Relaxed structures from a DFT study of one Sc atom on free-standing monolayer 1H-WS2 with two neighbouring empty S columns

They can include metastable forms and reference structures, such as a clean host or a free molecule. Learned potentials proposed many of the starting structures, and made any amorphous part.

A slab (S50ScW27, net moment 1 μB), relaxed in r2SCAN+rVV10:
78
Lattice="14.2655 8.2362 0 -14.2655 8.2362 0 0 0 17" pbc="T T F"
S -2.245 15.116 6.64
S -2.322 4.082 6.739
S 0.755 4.077 6.725
S 2.4 6.849 6.749
S -0.786 6.881 6.738
S -2.374 9.615 6.736
S 0.823 9.608 6.739
S -3.939 12.354 6.732
S -0.733 12.375 6.704
S 2.343 12.411 6.744
S 2.158 1.286 6.788
S -5.529 4.103 6.771
S 3.947 4.068 6.775
S -10.456 6.894 6.794
S -7.184 6.867 6.776
S -3.973 6.859 6.752
S 5.588 6.862 6.767
S 8.806 6.89 6.761
S -8.798 9.603 6.789
S -5.574 9.607 6.763
S 3.995 9.619 6.759
S 7.208 9.618 6.772
S 10.503 9.629 6.76
S -7.127 12.352 6.765
S 5.531 12.37 6.78
W -0.478 15.695 8.117
W -2.122 2.309 8.298
W 0.565 2.313 8.297
W 3.865 2.257 8.346
W -7.135 5.032 8.33
W -3.938 5.024 8.313
W -0.778 5.047 8.304
W 2.369 5.011 8.312
W 5.552 5.024 8.325
W -8.792 7.78 8.342
W -5.566 7.773 8.321
W -2.377 7.787 8.304
W 0.809 7.779 8.302
W 3.986 7.779 8.316
W 7.2 7.783 8.321
W 10.472 7.792 8.279
W -7.162 10.521 8.329
W -3.955 10.531 8.304
W -0.768 10.526 8.29
W 2.388 10.54 8.308
W 5.583 10.526 8.326
W 8.823 10.512 8.326
W -5.502 13.278 8.307
W -2.311 13.275 8.265
W 3.905 13.296 8.333
W 0.752 13.359 8.278
W -12.11 7.745 8.358
S 8.842 6.887 9.849
S -0.739 12.389 9.847
S -2.075 15.153 9.802
S -5.515 4.106 9.876
S -2.318 4.085 9.864
S 0.756 4.085 9.872
S 3.942 4.101 9.88
S -10.44 6.881 9.9
S -7.166 6.866 9.887
S -3.958 6.86 9.872
S -0.785 6.883 9.867
S 2.388 6.853 9.869
S 5.587 6.867 9.875
S -8.778 9.608 9.89
S -5.552 9.614 9.872
S -2.362 9.623 9.86
S 0.811 9.612 9.859
S 3.98 9.618 9.875
S 7.209 9.611 9.879
S 10.54 9.603 9.862
S -7.11 12.365 9.876
S -3.908 12.374 9.853
S 2.313 12.406 9.869
S 5.531 12.363 9.882
S 2.125 1.304 9.953
Sc -0.324 0.559 10.36

A slab (S50ScW27, net moment 1 μB), relaxed in r2SCAN+rVV10:
78
Lattice="14.2655 8.2362 0 -14.2655 8.2362 0 0 0 17" pbc="T T F"
S 0.863 0.57 6.706
S 3.994 4.199 6.683
S -10.468 6.927 6.746
S 5.626 6.91 6.737
S 8.848 6.925 6.747
S -8.68 9.587 6.678
S -5.494 9.638 6.738
S 7.207 9.655 6.747
S -7.058 12.394 6.726
S -3.855 12.4 6.741
S -0.675 12.411 6.742
S 2.394 12.39 6.745
S -2.154 15.178 6.729
S 0.768 3.944 6.804
S -5.519 4.157 6.766
S -2.33 4.156 6.761
S 2.4 6.823 6.769
S -7.165 6.898 6.77
S -3.94 6.899 6.757
S -0.755 6.852 6.772
S -2.314 9.631 6.752
S 0.843 9.602 6.763
S 4.007 9.615 6.751
S 10.468 9.674 6.758
S 5.551 12.39 6.763
W 4.124 2.417 8.222
W -2.237 2.414 8.343
W 2.423 4.968 8.316
W -7.127 5.06 8.319
W -3.946 5.084 8.329
W 5.615 5.072 8.278
W -12.148 7.477 8.347
W -8.8 7.835 8.297
W -5.536 7.818 8.309
W -2.343 7.803 8.325
W 0.829 7.771 8.326
W 4.012 7.776 8.308
W 7.226 7.822 8.297
W 10.468 7.847 8.298
W -7.099 10.541 8.274
W -0.726 10.548 8.316
W 2.424 10.528 8.319
W 5.592 10.542 8.314
W -3.902 10.561 8.301
W 8.798 10.559 8.314
W -5.454 13.311 8.286
W -2.244 13.322 8.299
W 0.886 13.33 8.321
W 3.947 13.309 8.328
W -0.455 15.818 8.314
W 0.251 2.201 8.365
W -0.76 5.033 8.351
S -7.171 6.916 9.848
S 8.843 6.913 9.836
S -7.055 12.387 9.835
S -3.868 12.405 9.846
S -5.529 4.149 9.878
S -2.353 4.154 9.925
S 4.038 4.157 9.884
S 2.421 6.828 9.865
S -10.425 6.926 9.915
S -3.955 6.913 9.887
S -0.759 6.884 9.895
S 5.635 6.892 9.851
S -8.744 9.649 9.853
S -2.329 9.648 9.875
S 0.842 9.611 9.878
S 4.013 9.607 9.875
S 7.207 9.639 9.869
S -5.518 9.656 9.855
S 10.456 9.651 9.88
S -0.688 12.417 9.883
S 2.391 12.386 9.9
S 5.558 12.38 9.876
S -2.194 15.165 9.865
S 0.787 4.009 9.968
S -13.521 8.654 10.076
Sc 2.456 2.156 10.322

A slab (S50ScW27, net moment 1 μB), relaxed in r2SCAN+rVV10:
78
Lattice="14.2655 8.2362 0 -14.2655 8.2362 0 0 0 17" pbc="T T F"
Sc 2.47 2.083 6.621
S 0.736 0.446 6.895
S 0.807 3.991 7.137
S -2.319 4.052 7.149
S -0.773 6.864 7.149
S -2.201 15.122 7.096
S -5.527 4.122 7.151
S 3.976 4.082 7.236
S 2.401 6.832 7.184
S -7.165 6.896 7.177
S -3.956 6.869 7.154
S 5.591 6.864 7.195
S 8.806 6.89 7.178
S -10.443 6.99 7.176
S -8.818 9.631 7.24
S -5.557 9.634 7.192
S -2.359 9.633 7.167
S 0.814 9.616 7.163
S 3.979 9.619 7.161
S 7.189 9.622 7.157
S 10.479 9.637 7.157
S -7.105 12.367 7.213
S -3.916 12.381 7.182
S -0.733 12.411 7.164
S 2.318 12.437 7.151
S 5.527 12.391 7.153
W -0.496 15.777 8.583
W -2.156 2.272 8.714
W -7.132 5.047 8.71
W -3.931 5.025 8.705
W -0.765 5.011 8.695
W -12.106 7.781 8.728
W -5.545 7.784 8.729
W -2.361 7.783 8.712
W 0.81 7.775 8.72
W 3.986 7.786 8.735
W 7.199 7.803 8.73
W 10.453 7.821 8.7
W -3.936 10.546 8.738
W -0.761 10.545 8.726
W 5.572 10.545 8.708
W 8.796 10.532 8.707
W 2.386 10.557 8.713
W -5.489 13.296 8.747
W -2.299 13.317 8.726
W 3.904 13.329 8.695
W 0.759 13.392 8.724
W 0.543 2.204 8.755
W 2.382 5.003 8.767
W 5.578 5.043 8.778
W -8.766 7.803 8.757
W -7.143 10.534 8.772
W 3.951 2.295 8.899
S -2.115 15.223 10.245
S 2.158 1.29 10.291
S 0.748 4.043 10.29
S -5.521 4.121 10.259
S -2.318 4.06 10.261
S 7.178 4.143 10.323
S -0.781 6.845 10.268
S -10.437 6.894 10.272
S -7.144 6.859 10.283
S -3.942 6.852 10.275
S 2.384 6.862 10.295
S 5.599 6.901 10.303
S 8.836 6.919 10.274
S -5.524 9.614 10.3
S -2.346 9.617 10.286
S 0.822 9.619 10.276
S 3.983 9.642 10.275
S 7.192 9.644 10.271
S 10.477 9.632 10.257
S -3.895 12.393 10.298
S -0.723 12.418 10.3
S 2.341 12.436 10.272
S 5.52 12.392 10.251
S 3.958 4.17 10.379
S -8.699 9.567 10.379

A slab (S50ScW27, net moment 1 μB), relaxed in r2SCAN+rVV10:
78
Lattice="14.2655 8.2362 0 -14.2655 8.2362 0 0 0 17" pbc="T T F"
Sc -1.392 0.952 6.57
S -2.194 15.081 7.032
S 0.994 0.653 7.078
S -5.542 4.159 7.248
S -10.418 6.922 7.248
S 8.81 6.893 7.215
S -2.357 9.631 7.243
S 0.826 9.602 7.249
S 3.977 9.604 7.245
S 7.176 9.626 7.232
S 10.436 9.667 7.193
S -3.916 12.368 7.223
S -0.709 12.377 7.214
S 2.35 12.41 7.233
S 5.54 12.376 7.247
S 0.749 3.996 7.277
S 3.928 4.039 7.31
S 7.147 4.132 7.259
S -2.351 4.152 7.253
S 2.391 6.803 7.278
S -7.182 6.906 7.275
S -3.971 6.897 7.255
S -0.776 6.889 7.25
S 5.578 6.858 7.253
S -8.803 9.629 7.309
S -5.558 9.634 7.261
W -0.425 15.69 8.562
W 10.47 7.812 8.729
W -2.29 13.317 8.748
W 0.368 2.268 8.838
W -2.237 2.396 8.843
W 2.366 4.962 8.85
W 5.557 5.034 8.822
W -7.142 5.052 8.812
W -3.963 5.069 8.817
W -0.782 5.062 8.816
W -12.037 7.62 8.815
W -8.79 7.81 8.843
W -5.561 7.807 8.821
W -2.37 7.807 8.813
W 0.811 7.777 8.819
W 3.985 7.77 8.813
W 7.207 7.793 8.784
W -7.142 10.541 8.825
W -0.758 10.539 8.799
W 2.395 10.54 8.805
W 5.57 10.528 8.796
W 8.778 10.548 8.782
W -3.938 10.557 8.803
W -5.483 13.302 8.783
W 3.932 13.298 8.8
W 0.79 13.365 8.783
W 3.931 2.279 8.926
S 2.133 1.281 10.233
S -2.045 15.246 10.241
S 8.867 6.917 10.311
S 7.198 9.623 10.343
S 10.449 9.607 10.325
S -3.88 12.422 10.34
S -0.733 12.424 10.346
S 0.709 4.035 10.417
S -5.54 4.119 10.362
S 3.971 4.113 10.43
S -2.347 4.161 10.408
S 7.181 4.158 10.363
S 2.392 6.836 10.38
S -10.418 6.856 10.405
S -7.165 6.883 10.378
S -3.966 6.898 10.38
S -0.783 6.895 10.382
S 5.608 6.881 10.36
S -8.736 9.634 10.429
S -5.535 9.647 10.376
S -2.355 9.648 10.369
S 0.821 9.623 10.366
S 3.986 9.616 10.364
S 2.35 12.412 10.366
S 5.536 12.363 10.359

A slab (S50ScW27, net moment 1 μB), relaxed in r2SCAN+rVV10:
78
Lattice="14.2655 8.2362 0 -14.2655 8.2362 0 0 0 17" pbc="T T F"
S 11.871 6.855 6.774
Sc 14.013 8.089 6.902
S 2.055 1.188 7.037
S 3.9 4.032 7
S -5.531 4.12 6.991
S -2.348 4.092 6.991
S 0.704 4.076 6.952
S 7.116 4.11 6.998
S -10.386 6.81 6.953
S 2.367 6.833 6.992
S 5.551 6.833 7
S -7.166 6.871 6.992
S -3.969 6.88 6.993
S -0.807 6.891 6.99
S 8.764 6.886 6.992
S -8.825 9.599 7.001
S -5.574 9.629 7
S 0.802 9.625 6.991
S 3.973 9.598 6.993
S 7.181 9.596 6.989
S -2.366 9.659 6.989
S 10.46 9.653 6.989
S 5.563 12.33 6.99
S -3.922 12.385 6.992
S 2.368 12.395 6.991
S -0.677 12.471 6.989
W 3.795 2.192 8.523
W -7.131 5.029 8.549
W 2.323 4.979 8.544
W 8.742 5.048 8.54
W -8.794 7.761 8.544
W 0.789 7.784 8.549
W 7.165 7.768 8.549
W 10.423 7.819 8.513
W 8.78 10.525 8.543
W -3.957 10.559 8.549
W -0.762 10.579 8.543
W -2.284 13.355 8.512
W -2.182 2.331 8.571
W 0.486 2.352 8.598
W -3.953 5.039 8.553
W 5.512 4.992 8.554
W -0.81 5.053 8.558
W -11.987 7.484 8.599
W -5.568 7.79 8.551
W -2.384 7.818 8.552
W 3.962 7.758 8.551
W -7.188 10.516 8.554
W 2.386 10.532 8.553
W 5.577 10.502 8.552
W 3.969 13.246 8.558
W 0.926 13.42 8.571
W 14.075 8.129 9.45
S 3.88 4.015 10.085
S -5.532 4.112 10.106
S -2.355 4.096 10.13
S 7.127 4.116 10.104
S 2.367 6.831 10.103
S 5.554 6.835 10.105
S -7.168 6.872 10.103
S -3.97 6.882 10.11
S -0.806 6.9 10.117
S 8.804 6.89 10.079
S 12.069 6.969 10.072
S -8.849 9.591 10.085
S -5.57 9.631 10.105
S 0.794 9.627 10.105
S 3.974 9.596 10.111
S 7.188 9.596 10.108
S 10.441 9.62 10.08
S -2.362 9.666 10.107
S 5.57 12.327 10.117
S -3.898 12.417 10.079
S 2.367 12.387 10.13
S -0.716 12.47 10.079
S 1.78 1.029 10.226
S 0.723 4.096 10.155
S -10.358 6.816 10.155

A slab (S50ScW27, net moment 1 μB), relaxed in r2SCAN+rVV10:
78
Lattice="14.2655 8.2362 0 -14.2655 8.2362 0 0 0 17" pbc="T T F"
S -13.283 8.796 6.62
S 11.955 6.984 6.656
S 0.766 3.991 6.816
S -2.362 4.094 6.787
S 7.131 4.131 6.844
S -5.545 4.154 6.8
S 2.371 6.816 6.837
S 5.554 6.843 6.833
S -10.38 6.866 6.775
S -7.165 6.907 6.822
S -3.965 6.902 6.806
S -0.792 6.858 6.816
S 8.754 6.906 6.806
S 0.799 9.62 6.811
S 3.974 9.589 6.808
S 7.152 9.615 6.804
S -5.557 9.656 6.826
S -2.347 9.667 6.806
S 10.358 9.67 6.774
S -3.906 12.421 6.802
S 2.403 12.372 6.776
S 5.568 12.351 6.797
S -0.664 12.486 6.793
S 3.919 4.036 6.887
S -8.832 9.641 6.878
W 13.403 8.307 8.069
W -2.33 2.288 8.344
W -12.128 7.414 8.27
W 10.388 7.859 8.329
W -2.271 13.404 8.303
W 0.52 2.211 8.377
W -0.803 4.996 8.371
W 2.347 4.971 8.408
W 5.539 5.028 8.414
W -7.135 5.055 8.365
W -3.958 5.059 8.362
W 8.761 5.079 8.367
W -8.782 7.799 8.384
W -5.554 7.814 8.375
W -2.372 7.816 8.365
W 0.79 7.779 8.375
W 3.966 7.765 8.384
W 7.161 7.793 8.375
W -7.148 10.538 8.407
W 2.397 10.521 8.366
W 5.563 10.522 8.367
W -3.93 10.584 8.364
W -0.754 10.597 8.363
W 8.737 10.557 8.359
W 3.973 13.258 8.357
W 0.975 13.37 8.365
W 3.931 2.288 8.523
S 12.171 7.08 9.801
S -12.114 9.426 9.828
S -2.37 4.094 9.933
S 7.173 4.147 9.947
S -5.542 4.151 9.92
S 2.36 6.844 9.939
S -10.42 6.854 9.904
S -7.161 6.889 9.926
S -3.958 6.895 9.927
S -0.803 6.861 9.922
S 5.569 6.876 9.948
S 8.8 6.915 9.913
S 0.794 9.63 9.922
S 3.974 9.605 9.934
S 7.162 9.626 9.93
S -5.52 9.652 9.935
S -2.344 9.67 9.92
S 10.378 9.661 9.918
S 2.408 12.367 9.945
S 5.562 12.357 9.928
S -3.861 12.455 9.888
S -0.701 12.514 9.901
S 0.721 4.036 9.966
S 3.943 4.133 10.015
S -8.72 9.592 10.003
Sc 0.412 15.906 10.38
